Relaxed structures: P63/mmc MoTe2(0001) on P-3m1 La2O3(0001)

4 cells of MoTe2(0001) on 3 of La2O3(0001), with [2-1-10] along [1-100]; the film is strained by −4.2% and −4.2% in the plane and +3.4% along its normal. The learned potential PET-MAD placed the film on the substrate, for up to three pairs of terminations. DFT then relaxed up to 6 Å on each side of the interface, with the rest of the substrate held and the rest of the film rigid, and the same atoms of each slab alone.

The strained slab of P63/mmc MoTe2(0001) alone (16 Mo and 32 Te atoms), relaxed in r2SCAN+rVV10:
48
Lattice="0 6.7967 0 -5.8861 -3.3984 0 0 0 40.32" pbc="T T F"
Te -5.785 -3.338 7.369
Te -2.842 -1.639 7.371
Te -5.785 0.059 7.372
Te -2.842 1.759 7.371
Mo -4.807 -1.642 9.216
Mo -1.863 0.058 9.216
Mo -4.808 1.76 9.216
Mo -1.865 3.458 9.216
Te -5.786 -3.34 11.069
Te -2.843 -1.641 11.067
Te -5.786 0.058 11.066
Te -2.843 1.758 11.066
Te -4.808 -1.629 14.632
Te -1.865 0.07 14.632
Te -4.808 1.769 14.632
Te -1.865 3.468 14.632
Mo -5.787 -3.329 16.483
Mo -2.844 -1.63 16.483
Mo -5.787 0.07 16.483
Mo -2.844 1.769 16.483
Te -4.808 -1.63 18.336
Te -1.865 0.069 18.336
Te -4.808 1.768 18.336
Te -1.865 3.468 18.336
Te -5.79 -3.329 21.997
Te -2.847 -1.63 21.997
Te -5.79 0.069 21.997
Te -2.847 1.768 21.997
Mo -4.81 -1.63 23.848
Mo -1.867 0.07 23.848
Mo -4.81 1.769 23.848
Mo -1.867 3.468 23.848
Te -5.789 -3.328 25.7
Te -2.846 -1.629 25.7
Te -5.789 0.07 25.7
Te -2.846 1.769 25.7
Te -4.806 -1.624 29.254
Te -1.863 0.075 29.254
Te -4.806 1.775 29.254
Te -1.863 3.474 29.254
Mo -5.786 -3.322 31.105
Mo -2.843 -1.623 31.105
Mo -5.786 0.076 31.105
Mo -2.843 1.775 31.105
Te -4.804 -1.624 32.951
Te -1.861 0.075 32.951
Te -4.804 1.774 32.951
Te -1.861 3.473 32.951
